Relaxed structures from a DFT study of these cases:
- a 2-atom Sb cluster on α-cristobalite SiO2(101) with 4.9 F per nm²
- a single Sb adatom on α-cristobalite SiO2(101) with 4.9 F per nm²
- a 3-atom Sb cluster on α-cristobalite SiO2(101) with 4.9 F per nm²
- a 4-atom Sb cluster on α-cristobalite SiO2(101) with 4.9 F per nm²
- a 5-atom Sb cluster on α-cristobalite SiO2(101) with 4.9 F per nm²
- a 6-atom Sb cluster on α-cristobalite SiO2(101) with 4.9 F per nm²

They can include metastable forms and reference structures, such as a clean host or a free molecule. Learned potentials proposed many of the starting structures, and made any amorphous part.

A slab (F8H8O56Sb4Si32), relaxed in PBEsol with the first 40 atoms held:
108
Lattice="12.8567 0 0 -2.0524 12.6918 0 0 0 26.7" pbc="T T F"
H 7.08 2.814 2
H 3.353 5.987 2
H -0.375 9.16 2
H 8.755 12.333 2
H 1.73 0.184 2.474
H 10.859 3.357 2.474
H 7.132 6.53 2.474
H 3.405 9.703 2.474
O 5.86 1.102 3.332
O 2.133 4.275 3.332
O 11.262 7.448 3.332
O 7.535 10.621 3.332
Si 6.589 2.542 3.355
Si 2.862 5.715 3.355
Si -0.866 8.888 3.355
Si 8.264 12.061 3.355
Si 2.254 0.294 3.843
O 9.267 0.518 3.774
Si 11.383 3.467 3.843
O 5.539 3.691 3.774
Si 7.656 6.64 3.843
O 1.812 6.864 3.774
Si 3.929 9.813 3.843
O 10.941 10.037 3.774
O 0 2.816 3.898
O 9.129 5.989 3.898
O 5.402 9.162 3.898
O 1.675 12.335 3.898
Si 5.232 0.017 4.345
O 2.383 1.84 4.29
Si 1.505 3.19 4.345
O 11.512 5.013 4.29
Si 10.634 6.363 4.345
O 7.785 8.186 4.29
Si 6.907 9.536 4.345
O 4.058 11.359 4.29
O 7.806 2.578 4.414
O 4.078 5.75 4.414
O 0.351 8.923 4.414
O 9.48 12.096 4.414
Si 9.106 1.718 4.858
O 10.414 2.675 4.883
Si 5.379 4.891 4.858
O 6.686 5.848 4.883
Si 1.653 8.064 4.859
O 2.96 9.021 4.882
Si 10.782 11.237 4.859
O -0.768 12.195 4.882
O 5.264 0.647 5.842
O 1.537 3.812 5.845
O 10.661 6.983 5.847
O 6.936 10.158 5.846
O 8.901 1.129 6.354
O 5.174 4.302 6.354
O 1.45 7.482 6.356
O 10.582 10.65 6.356
Si 4.707 0.375 7.34
Si 0.98 3.553 7.343
Si 6.388 9.899 7.348
O 1.912 11.626 7.336
O 0.225 2.119 7.362
O 9.358 5.294 7.375
Si 10.114 6.726 7.351
O 5.643 8.461 7.372
O 3.656 1.538 7.747
O -0.07 4.722 7.734
O 5.337 11.065 7.748
O 9.07 7.898 7.752
O 10.979 0.605 7.927
Si 9.512 1.286 7.852
O 7.254 3.776 7.926
Si 5.785 4.455 7.852
O 3.532 6.96 7.928
Si 2.061 7.634 7.856
O -0.196 10.134 7.936
Si -1.664 10.812 7.854
O 9.674 2.841 8.278
O 5.946 6.009 8.283
O 2.218 9.189 8.288
O -1.507 12.367 8.28
O 5.918 0.43 8.414
Si 12.485 1 8.363
O 2.193 3.604 8.416
Si 8.759 4.168 8.367
O 11.33 6.78 8.42
Si 5.039 7.341 8.366
O 7.603 9.96 8.417
Si 1.314 10.525 8.36
Si 3.496 2.738 8.826
Si -0.225 5.911 8.826
Si 8.906 9.097 8.83
Si 5.172 12.263 8.828
O 8.527 0.523 8.881
O 4.801 3.686 8.878
O 1.086 6.849 8.875
O 10.208 10.048 8.884
F 12.511 1.554 9.842
F 8.784 4.713 9.849
F 5.07 7.89 9.848
F 1.368 11.131 9.817
F 3.282 2.145 10.27
F -0.439 5.289 10.258
F 8.692 8.505 10.274
F 4.959 11.667 10.27
Sb -0.723 8.844 12.065
Sb 2.052 8.351 12.302
Sb 0.201 6.732 13.683
Sb 0.617 9.411 14.48

A slab (F8H8O56Sb4Si32), relaxed in rev-vdW-DF2 with the first 40 atoms held:
108
Lattice="12.8567 0 0 -2.0524 12.6918 0 0 0 26.7" pbc="T T F"
H 7.08 2.814 2
H 3.353 5.987 2
H -0.375 9.16 2
H 8.755 12.333 2
H 1.73 0.184 2.474
H 10.859 3.357 2.474
H 7.132 6.53 2.474
H 3.405 9.703 2.474
O 5.86 1.102 3.332
O 2.133 4.275 3.332
O 11.262 7.448 3.332
O 7.535 10.621 3.332
Si 6.589 2.542 3.355
Si 2.862 5.715 3.355
Si -0.866 8.888 3.355
Si 8.264 12.061 3.355
Si 2.254 0.294 3.843
O 9.267 0.518 3.774
Si 11.383 3.467 3.843
O 5.539 3.691 3.774
Si 7.656 6.64 3.843
O 1.812 6.864 3.774
Si 3.929 9.813 3.843
O 10.941 10.037 3.774
O 0 2.816 3.898
O 9.129 5.989 3.898
O 5.402 9.162 3.898
O 1.675 12.335 3.898
Si 5.232 0.017 4.345
O 2.383 1.84 4.29
Si 1.505 3.19 4.345
O 11.512 5.013 4.29
Si 10.634 6.363 4.345
O 7.785 8.186 4.29
Si 6.907 9.536 4.345
O 4.058 11.359 4.29
O 7.806 2.578 4.414
O 4.078 5.75 4.414
O 0.351 8.923 4.414
O 9.48 12.096 4.414
Si 9.105 1.715 4.864
O 10.416 2.674 4.893
Si 5.377 4.888 4.864
O 6.688 5.848 4.892
Si 1.65 8.061 4.865
O 2.962 9.02 4.891
Si 10.78 11.234 4.865
O -0.767 12.194 4.892
O 5.264 0.66 5.842
O 1.539 3.822 5.845
O 10.662 6.995 5.847
O 6.937 10.17 5.846
O 8.89 1.111 6.356
O 5.163 4.285 6.356
O 1.438 7.464 6.359
O 10.57 10.633 6.359
Si 4.687 0.37 7.331
O 0.216 2.1 7.329
Si 0.96 3.547 7.335
O 9.349 5.276 7.34
Si 10.094 6.721 7.343
O 5.632 8.443 7.337
Si 6.367 9.893 7.34
O 1.902 11.61 7.299
O 3.621 1.526 7.74
O -0.104 4.708 7.725
O 9.034 7.884 7.745
O 5.301 11.05 7.741
O 10.975 0.575 7.928
Si 9.505 1.261 7.857
O 7.25 3.747 7.927
Si 5.779 4.431 7.857
O 3.526 6.929 7.93
Si 2.053 7.611 7.861
O -0.2 10.103 7.935
Si -1.671 10.786 7.86
Si 12.487 0.984 8.346
O 9.678 2.822 8.277
O 5.95 5.992 8.281
O 2.222 9.171 8.286
Si 1.315 10.511 8.34
O -1.503 12.347 8.278
O 5.889 0.42 8.423
O 2.163 3.596 8.425
Si 8.761 4.153 8.35
O 11.301 6.773 8.428
Si 5.039 7.326 8.351
O 7.573 9.951 8.426
Si 3.469 2.724 8.831
Si -0.252 5.895 8.828
Si 8.878 9.081 8.834
Si 5.144 12.247 8.832
O 8.509 0.5 8.883
O 4.784 3.666 8.881
O 1.067 6.83 8.88
O 10.19 10.026 8.886
F 12.522 1.566 9.821
F 8.794 4.726 9.828
F 5.08 7.904 9.827
F 1.375 11.144 9.793
F 3.255 2.117 10.274
F -0.467 5.261 10.259
F 8.662 8.475 10.278
F 4.93 11.637 10.274
Sb -0.707 8.857 12.004
Sb 2.091 8.353 12.241
Sb 0.221 6.726 13.636
Sb 0.649 9.426 14.436

A slab (F8H8O56Sb5Si32, net moment 1 μB), relaxed in r2SCAN+rVV10 with the first 40 atoms held:
109
Lattice="12.8567 0 0 -2.0524 12.6918 0 0 0 26.7" pbc="T T F"
H 7.08 2.814 2
H 3.353 5.987 2
H -0.375 9.16 2
H 8.755 12.333 2
H 1.73 0.184 2.474
H 10.859 3.357 2.474
H 7.132 6.53 2.474
H 3.405 9.703 2.474
O 5.86 1.102 3.332
O 2.133 4.275 3.332
O 11.262 7.448 3.332
O 7.535 10.621 3.332
Si 6.589 2.542 3.355
Si 2.862 5.715 3.355
Si -0.866 8.888 3.355
Si 8.264 12.061 3.355
Si 2.254 0.294 3.843
O 9.267 0.518 3.774
Si 11.383 3.467 3.843
O 5.539 3.691 3.774
Si 7.656 6.64 3.843
O 1.812 6.864 3.774
Si 3.929 9.813 3.843
O 10.941 10.037 3.774
O 0 2.816 3.898
O 9.129 5.989 3.898
O 5.402 9.162 3.898
O 1.675 12.335 3.898
Si 5.232 0.017 4.345
O 2.383 1.84 4.29
Si 1.505 3.19 4.345
O 11.512 5.013 4.29
Si 10.634 6.363 4.345
O 7.785 8.186 4.29
Si 6.907 9.536 4.345
O 4.058 11.359 4.29
O 7.806 2.578 4.414
O 4.078 5.75 4.414
O 0.351 8.923 4.414
O 9.48 12.096 4.414
Si 9.104 1.719 4.845
Si 5.376 4.891 4.847
Si 1.65 8.066 4.845
Si 10.778 11.237 4.846
O 10.408 2.674 4.867
O 6.681 5.846 4.866
O 2.953 9.021 4.865
O -0.774 12.192 4.866
O 5.259 0.644 5.835
O 1.536 3.818 5.833
O 10.662 6.992 5.834
O 6.941 10.171 5.831
O 8.9 1.123 6.329
O 5.172 4.3 6.333
O 1.455 7.476 6.332
O 10.578 10.642 6.332
Si 4.701 0.372 7.324
O 0.239 2.104 7.316
Si 0.98 3.54 7.322
O 9.361 5.28 7.314
Si 10.103 6.715 7.321
O 5.644 8.446 7.294
Si 6.38 9.885 7.316
O 1.904 11.629 7.323
O 3.659 1.532 7.732
O -0.072 4.694 7.727
O 9.059 7.873 7.733
O 5.332 11.04 7.729
Si 9.511 1.276 7.818
Si 5.781 4.449 7.825
Si 2.06 7.628 7.825
Si -1.674 10.794 7.825
O 10.981 0.615 7.887
O 7.252 3.787 7.888
O 3.532 6.975 7.9
O -0.205 10.133 7.9
O 9.655 2.83 8.235
O 5.928 6.002 8.242
O 2.198 9.181 8.248
O -1.528 12.348 8.24
Si 12.489 0.991 8.308
Si 8.759 4.163 8.306
Si 5.044 7.343 8.305
Si 1.302 10.514 8.317
O 5.918 0.406 8.384
O 2.191 3.581 8.386
O 11.314 6.748 8.386
O 7.588 9.924 8.386
O 8.527 0.501 8.828
Si 3.496 2.734 8.803
O 4.804 3.667 8.835
Si -0.235 5.901 8.786
O 1.063 6.847 8.817
Si 8.894 9.077 8.797
O 10.194 10.024 8.834
Si 5.173 12.25 8.787
F 12.521 1.559 9.773
F 8.798 4.729 9.772
F 5.121 7.947 9.756
F 1.34 11.091 9.78
F 3.29 2.125 10.231
F -0.432 5.312 10.227
F 8.687 8.489 10.234
F 4.972 11.664 10.228
Sb 2.946 5.669 11.777
Sb 1.155 7.823 12.173
Sb 3.375 9.598 12.556
Sb 4.585 7.185 13.522
Sb 2.257 8.296 14.774

A slab (F8H8O56Sb5Si32, net moment 1 μB), relaxed in r2SCAN+rVV10 with the first 40 atoms held:
109
Lattice="12.8567 0 0 -2.0524 12.6918 0 0 0 26.7" pbc="T T F"
H 7.08 2.814 2
H 3.353 5.987 2
H -0.375 9.16 2
H 8.755 12.333 2
H 1.73 0.184 2.474
H 10.859 3.357 2.474
H 7.132 6.53 2.474
H 3.405 9.703 2.474
O 5.86 1.102 3.332
O 2.133 4.275 3.332
O 11.262 7.448 3.332
O 7.535 10.621 3.332
Si 6.589 2.542 3.355
Si 2.862 5.715 3.355
Si -0.866 8.888 3.355
Si 8.264 12.061 3.355
Si 2.254 0.294 3.843
O 9.267 0.518 3.774
Si 11.383 3.467 3.843
O 5.539 3.691 3.774
Si 7.656 6.64 3.843
O 1.812 6.864 3.774
Si 3.929 9.813 3.843
O 10.941 10.037 3.774
O 0 2.816 3.898
O 9.129 5.989 3.898
O 5.402 9.162 3.898
O 1.675 12.335 3.898
Si 5.232 0.017 4.345
O 2.383 1.84 4.29
Si 1.505 3.19 4.345
O 11.512 5.013 4.29
Si 10.634 6.363 4.345
O 7.785 8.186 4.29
Si 6.907 9.536 4.345
O 4.058 11.359 4.29
O 7.806 2.578 4.414
O 4.078 5.75 4.414
O 0.351 8.923 4.414
O 9.48 12.096 4.414
Si 9.103 1.718 4.846
Si 5.378 4.893 4.846
Si 1.649 8.064 4.847
Si 10.778 11.237 4.845
O 10.408 2.674 4.868
O 6.682 5.848 4.867
O 2.953 9.02 4.867
O -0.775 12.193 4.867
O 5.267 0.647 5.833
O 1.531 3.821 5.833
O 10.664 6.994 5.833
O 6.939 10.17 5.832
O 8.899 1.124 6.331
O 5.181 4.306 6.335
O 1.448 7.469 6.333
O 10.578 10.643 6.331
Si 4.71 0.365 7.32
O 0.23 2.115 7.322
Si 0.979 3.546 7.324
O 9.378 5.281 7.323
Si 10.116 6.719 7.325
O 5.652 8.444 7.3
Si 6.381 9.886 7.319
O 1.917 11.621 7.314
O 3.655 1.516 7.723
O -0.058 4.708 7.741
O 9.066 7.873 7.737
O 5.332 11.038 7.737
Si 9.513 1.271 7.82
Si 5.791 4.453 7.826
Si 2.061 7.627 7.823
Si -1.664 10.799 7.819
O 10.983 0.608 7.885
O 7.264 3.799 7.902
O 3.53 6.965 7.888
O -0.196 10.133 7.887
O 9.662 2.825 8.235
O 2.209 9.181 8.239
O -1.517 12.355 8.228
Si 12.488 0.991 8.308
Si 8.776 4.163 8.314
O 5.925 6.003 8.259
Si 5.037 7.343 8.306
Si 1.31 10.51 8.31
O 5.922 0.408 8.385
O 2.197 3.579 8.38
O 11.328 6.766 8.387
O 7.596 9.927 8.382
O 8.529 0.498 8.833
Si 3.499 2.725 8.782
O 4.81 3.652 8.819
Si -0.224 5.915 8.802
O 1.075 6.861 8.837
Si 8.906 9.086 8.792
O 10.206 10.029 8.832
Si 5.174 12.248 8.796
F 12.522 1.551 9.777
F 8.835 4.728 9.782
F 5.088 7.958 9.754
F 1.346 11.079 9.776
F 3.296 2.131 10.222
F -0.441 5.329 10.239
F 8.698 8.501 10.233
F 4.964 11.663 10.235
Sb 3.3 5.366 11.831
Sb 5.68 3.89 12.255
Sb 7.147 6.34 12.538
Sb 4.604 7.255 13.492
Sb 6.024 5.143 14.811

A slab (F8H8O56Sb5Si32, net moment 1 μB), relaxed in r2SCAN+rVV10 with the first 40 atoms held:
109
Lattice="12.8567 0 0 -2.0524 12.6918 0 0 0 26.7" pbc="T T F"
H 7.08 2.814 2
H 3.353 5.987 2
H -0.375 9.16 2
H 8.755 12.333 2
H 1.73 0.184 2.474
H 10.859 3.357 2.474
H 7.132 6.53 2.474
H 3.405 9.703 2.474
O 5.86 1.102 3.332
O 2.133 4.275 3.332
O 11.262 7.448 3.332
O 7.535 10.621 3.332
Si 6.589 2.542 3.355
Si 2.862 5.715 3.355
Si -0.866 8.888 3.355
Si 8.264 12.061 3.355
Si 2.254 0.294 3.843
O 9.267 0.518 3.774
Si 11.383 3.467 3.843
O 5.539 3.691 3.774
Si 7.656 6.64 3.843
O 1.812 6.864 3.774
Si 3.929 9.813 3.843
O 10.941 10.037 3.774
O 0 2.816 3.898
O 9.129 5.989 3.898
O 5.402 9.162 3.898
O 1.675 12.335 3.898
Si 5.232 0.017 4.345
O 2.383 1.84 4.29
Si 1.505 3.19 4.345
O 11.512 5.013 4.29
Si 10.634 6.363 4.345
O 7.785 8.186 4.29
Si 6.907 9.536 4.345
O 4.058 11.359 4.29
O 7.806 2.578 4.414
O 4.078 5.75 4.414
O 0.351 8.923 4.414
O 9.48 12.096 4.414
Si 9.104 1.719 4.846
Si 5.376 4.892 4.845
Si 1.649 8.065 4.846
Si 10.779 11.238 4.848
O 10.408 2.673 4.866
O 6.68 5.846 4.866
O 2.953 9.019 4.866
O -0.774 12.194 4.865
O 5.267 0.651 5.832
O 1.527 3.822 5.834
O 10.676 6.988 5.832
O 6.927 10.165 5.834
O 8.899 1.127 6.332
O 5.17 4.299 6.331
O 1.446 7.472 6.331
O 10.588 10.649 6.337
Si 4.693 0.367 7.313
O 0.215 2.111 7.301
Si 0.962 3.546 7.32
O 9.344 5.285 7.302
Si 10.094 6.718 7.311
O 5.613 8.455 7.31
Si 6.359 9.889 7.318
O 1.892 11.625 7.279
O 3.647 1.525 7.721
O -0.079 4.705 7.738
O 9.047 7.887 7.678
O 5.317 11.05 7.727
Si 9.493 1.284 7.828
Si 5.768 4.453 7.826
Si 2.041 7.628 7.827
Si -1.686 10.8 7.84
O 10.963 0.623 7.912
O 7.238 3.793 7.904
O 3.508 6.962 7.914
O -0.211 10.152 7.938
O 9.64 2.839 8.239
O 5.911 6.007 8.242
O 2.192 9.184 8.233
Si 12.473 1.005 8.309
Si 8.749 4.174 8.306
Si 5.02 7.343 8.313
Si 1.31 10.524 8.302
O -1.549 12.357 8.253
O 5.89 0.394 8.395
O 2.172 3.572 8.386
O 11.291 6.751 8.391
O 7.569 9.923 8.384
O 8.498 0.515 8.831
Si 3.481 2.726 8.79
O 4.779 3.675 8.829
Si -0.252 5.913 8.8
O 1.045 6.862 8.832
Si 8.876 9.066 8.769
O 10.171 10.013 8.825
Si 5.154 12.249 8.798
F 12.534 1.606 9.763
F 8.799 4.753 9.767
F 5.075 7.919 9.775
F 1.42 11.132 9.751
F 3.279 2.13 10.225
F -0.454 5.326 10.239
F 8.649 8.405 10.172
F 4.962 11.655 10.235
Sb -1.13 11.783 12.014
Sb -0.369 9.158 12.105
Sb 9.024 12.069 12.251
Sb 10.402 7.953 13.242
Sb 8.284 9.762 13.368

A slab (F8H8O56Sb5Si32, net moment 1 μB), relaxed in r2SCAN+rVV10 with the first 40 atoms held:
109
Lattice="12.8567 0 0 -2.0524 12.6918 0 0 0 26.7" pbc="T T F"
H 7.08 2.814 2
H 3.353 5.987 2
H -0.375 9.16 2
H 8.755 12.333 2
H 1.73 0.184 2.474
H 10.859 3.357 2.474
H 7.132 6.53 2.474
H 3.405 9.703 2.474
O 5.86 1.102 3.332
O 2.133 4.275 3.332
O 11.262 7.448 3.332
O 7.535 10.621 3.332
Si 6.589 2.542 3.355
Si 2.862 5.715 3.355
Si -0.866 8.888 3.355
Si 8.264 12.061 3.355
Si 2.254 0.294 3.843
O 9.267 0.518 3.774
Si 11.383 3.467 3.843
O 5.539 3.691 3.774
Si 7.656 6.64 3.843
O 1.812 6.864 3.774
Si 3.929 9.813 3.843
O 10.941 10.037 3.774
O 0 2.816 3.898
O 9.129 5.989 3.898
O 5.402 9.162 3.898
O 1.675 12.335 3.898
Si 5.232 0.017 4.345
O 2.383 1.84 4.29
Si 1.505 3.19 4.345
O 11.512 5.013 4.29
Si 10.634 6.363 4.345
O 7.785 8.186 4.29
Si 6.907 9.536 4.345
O 4.058 11.359 4.29
O 7.806 2.578 4.414
O 4.078 5.75 4.414
O 0.351 8.923 4.414
O 9.48 12.096 4.414
Si 9.104 1.718 4.845
Si 5.378 4.893 4.847
Si 1.649 8.065 4.845
Si 10.778 11.238 4.845
O 10.407 2.674 4.866
O 6.681 5.848 4.865
O 2.953 9.019 4.866
O -0.775 12.193 4.865
O 5.27 0.64 5.833
O 1.53 3.816 5.835
O 10.665 6.99 5.835
O 6.934 10.17 5.833
O 8.899 1.123 6.329
O 5.184 4.309 6.337
O 1.442 7.473 6.331
O 10.575 10.644 6.329
Si 4.678 0.382 7.31
O 0.173 2.135 7.307
Si 0.945 3.556 7.316
O 9.319 5.304 7.304
Si 10.083 6.729 7.316
O 5.588 8.476 7.285
Si 6.348 9.904 7.312
O 1.853 11.653 7.302
O 3.645 1.566 7.672
O -0.08 4.738 7.707
O 9.051 7.905 7.706
O 5.315 11.076 7.714
Si 9.482 1.29 7.828
Si 5.756 4.477 7.841
Si 2.028 7.646 7.828
Si -1.698 10.816 7.828
O 10.947 0.622 7.931
O 3.493 6.978 7.927
O -0.234 10.147 7.934
O 7.225 3.82 7.955
O 9.633 2.85 8.219
O 5.897 6.037 8.243
O 2.178 9.204 8.223
O -1.548 12.376 8.22
Si 12.46 1.012 8.312
Si 8.748 4.186 8.315
Si 5.005 7.373 8.306
Si 1.281 10.535 8.311
O 5.865 0.403 8.4
O 2.14 3.572 8.399
O 11.278 6.753 8.4
O 7.544 9.918 8.396
O 8.478 0.534 8.831
Si 3.464 2.736 8.771
O 4.742 3.708 8.825
Si -0.256 5.922 8.791
O 1.026 6.891 8.836
Si 8.869 9.093 8.786
O 10.15 10.064 8.832
Si 5.137 12.266 8.795
F 12.532 1.58 9.776
F 8.867 4.763 9.775
F 5.068 7.992 9.751
F 1.356 11.107 9.774
F 3.267 2.073 10.178
F -0.441 5.307 10.22
F 8.686 8.478 10.216
F 4.949 11.651 10.223
Sb 6.678 2.796 11.945
Sb 3.674 5.507 12.035
Sb 6.547 5.626 12.062
Sb 4.21 3.005 13.328
Sb 5.025 5.497 14.488

A slab (F8H8O56Sb5Si32, net moment 1 μB), relaxed in r2SCAN+rVV10 with the first 40 atoms held:
109
Lattice="12.8567 0 0 -2.0524 12.6918 0 0 0 26.7" pbc="T T F"
H 7.08 2.814 2
H 3.353 5.987 2
H -0.375 9.16 2
H 8.755 12.333 2
H 1.73 0.184 2.474
H 10.859 3.357 2.474
H 7.132 6.53 2.474
H 3.405 9.703 2.474
O 5.86 1.102 3.332
O 2.133 4.275 3.332
O 11.262 7.448 3.332
O 7.535 10.621 3.332
Si 6.589 2.542 3.355
Si 2.862 5.715 3.355
Si -0.866 8.888 3.355
Si 8.264 12.061 3.355
Si 2.254 0.294 3.843
O 9.267 0.518 3.774
Si 11.383 3.467 3.843
O 5.539 3.691 3.774
Si 7.656 6.64 3.843
O 1.812 6.864 3.774
Si 3.929 9.813 3.843
O 10.941 10.037 3.774
O 0 2.816 3.898
O 9.129 5.989 3.898
O 5.402 9.162 3.898
O 1.675 12.335 3.898
Si 5.232 0.017 4.345
O 2.383 1.84 4.29
Si 1.505 3.19 4.345
O 11.512 5.013 4.29
Si 10.634 6.363 4.345
O 7.785 8.186 4.29
Si 6.907 9.536 4.345
O 4.058 11.359 4.29
O 7.806 2.578 4.414
O 4.078 5.75 4.414
O 0.351 8.923 4.414
O 9.48 12.096 4.414
Si 9.105 1.719 4.847
Si 5.376 4.892 4.846
Si 1.649 8.065 4.845
Si 10.778 11.237 4.846
O 10.408 2.675 4.865
O 6.68 5.846 4.865
O 2.953 9.02 4.865
O -0.775 12.192 4.865
O 5.26 0.64 5.837
O 1.539 3.816 5.835
O 10.663 6.994 5.833
O 6.947 10.157 5.834
O 8.912 1.135 6.337
O 5.169 4.3 6.331
O 1.446 7.471 6.33
O 10.573 10.643 6.33
Si 4.68 0.37 7.317
O 0.203 2.111 7.292
Si 0.958 3.54 7.315
O 9.325 5.288 7.28
Si 10.081 6.718 7.313
O 5.595 8.466 7.302
Si 6.36 9.891 7.312
O 1.868 11.634 7.304
O 3.647 1.542 7.714
O -0.08 4.708 7.713
O 9.045 7.885 7.72
O 5.323 11.069 7.681
Si 9.487 1.296 7.842
Si 5.758 4.462 7.828
Si 2.032 7.631 7.828
Si -1.696 10.8 7.828
O 10.958 0.641 7.949
O 7.224 3.796 7.919
O 3.499 6.966 7.923
O -0.228 10.135 7.919
O 5.907 6.018 8.233
O 2.179 9.187 8.236
O -1.548 12.356 8.232
Si 12.481 1.005 8.312
O 9.626 2.854 8.252
Si 8.735 4.191 8.303
Si 5.013 7.352 8.31
Si 1.284 10.52 8.311
O 5.876 0.39 8.4
O 2.152 3.562 8.401
O 11.279 6.732 8.394
O 7.551 9.912 8.399
O 8.478 0.521 8.825
Si 3.475 2.732 8.793
O 4.759 3.699 8.832
Si -0.256 5.901 8.788
O 1.03 6.865 8.828
Si 8.871 9.079 8.797
O 10.164 10.033 8.829
Si 5.146 12.243 8.775
F 8.791 4.818 9.746
F 12.596 1.598 9.766
F 5.078 7.929 9.771
F 1.347 11.098 9.772
F 3.295 2.123 10.225
F -0.441 5.294 10.22
F 8.681 8.469 10.227
F 4.95 11.587 10.185
Sb 8.383 12.338 11.945
Sb 7.398 2.325 12.041
Sb 10.271 2.474 12.058
Sb 5.912 12.517 13.324
Sb 8.76 2.32 14.488

A slab (F8H8O56Sb5Si32, net moment 1 μB), relaxed in PBEsol with the first 40 atoms held:
109
Lattice="12.8567 0 0 -2.0524 12.6918 0 0 0 26.7" pbc="T T F"
H 7.08 2.814 2
H 3.353 5.987 2
H -0.375 9.16 2
H 8.755 12.333 2
H 1.73 0.184 2.474
H 10.859 3.357 2.474
H 7.132 6.53 2.474
H 3.405 9.703 2.474
O 5.86 1.102 3.332
O 2.133 4.275 3.332
O 11.262 7.448 3.332
O 7.535 10.621 3.332
Si 6.589 2.542 3.355
Si 2.862 5.715 3.355
Si -0.866 8.888 3.355
Si 8.264 12.061 3.355
Si 2.254 0.294 3.843
O 9.267 0.518 3.774
Si 11.383 3.467 3.843
O 5.539 3.691 3.774
Si 7.656 6.64 3.843
O 1.812 6.864 3.774
Si 3.929 9.813 3.843
O 10.941 10.037 3.774
O 0 2.816 3.898
O 9.129 5.989 3.898
O 5.402 9.162 3.898
O 1.675 12.335 3.898
Si 5.232 0.017 4.345
O 2.383 1.84 4.29
Si 1.505 3.19 4.345
O 11.512 5.013 4.29
Si 10.634 6.363 4.345
O 7.785 8.186 4.29
Si 6.907 9.536 4.345
O 4.058 11.359 4.29
O 7.806 2.578 4.414
O 4.078 5.75 4.414
O 0.351 8.923 4.414
O 9.48 12.096 4.414
Si 9.107 1.718 4.859
O 10.414 2.675 4.882
Si 5.379 4.891 4.859
O 6.686 5.849 4.882
Si 1.652 8.064 4.858
O 2.959 9.021 4.882
Si 10.782 11.237 4.86
O -0.768 12.195 4.881
O 5.264 0.643 5.844
O 1.531 3.812 5.847
O 10.665 6.984 5.844
O 6.934 10.157 5.846
O 8.903 1.137 6.358
O 5.178 4.304 6.356
O 1.446 7.479 6.355
O 10.582 10.655 6.358
Si 4.702 0.379 7.34
Si 0.973 3.554 7.346
Si 10.101 6.729 7.341
Si 6.375 9.9 7.345
O 1.892 11.638 7.34
O 0.218 2.119 7.361
O 9.345 5.295 7.357
O 5.616 8.468 7.36
O 3.655 1.549 7.738
O -0.071 4.726 7.744
O 9.054 7.903 7.723
O 5.332 11.074 7.741
O 10.971 0.617 7.947
Si 9.504 1.296 7.861
Si 5.778 4.464 7.859
O 3.515 6.957 7.938
Si 2.049 7.639 7.856
O -0.207 10.135 7.947
Si -1.678 10.808 7.864
O 7.246 3.788 7.952
O 9.663 2.85 8.29
O 5.934 6.02 8.283
O 2.212 9.196 8.277
O -1.52 12.365 8.29
O 5.906 0.424 8.422
Si 12.481 1.005 8.37
O 2.183 3.602 8.421
Si 8.756 4.183 8.37
O 11.309 6.778 8.418
Si 5.023 7.35 8.365
O 7.583 9.951 8.421
Si 1.304 10.528 8.358
Si 3.49 2.74 8.825
Si -0.239 5.921 8.827
Si 8.89 9.086 8.822
Si 5.164 12.262 8.831
O 8.511 0.533 8.882
O 4.788 3.697 8.88
O 1.06 6.878 8.881
O 10.189 10.038 8.88
F 12.528 1.571 9.847
F 8.803 4.752 9.844
F 5.06 7.907 9.842
F 1.366 11.107 9.829
F 8.668 8.459 10.249
F 3.282 2.135 10.264
F -0.446 5.322 10.269
F 4.963 11.66 10.272
Sb -0.405 9.026 12.634
Sb -1.234 11.608 12.554
Sb 8.961 12.002 12.826
Sb 10.334 7.85 13.741
Sb 8.257 9.654 13.872
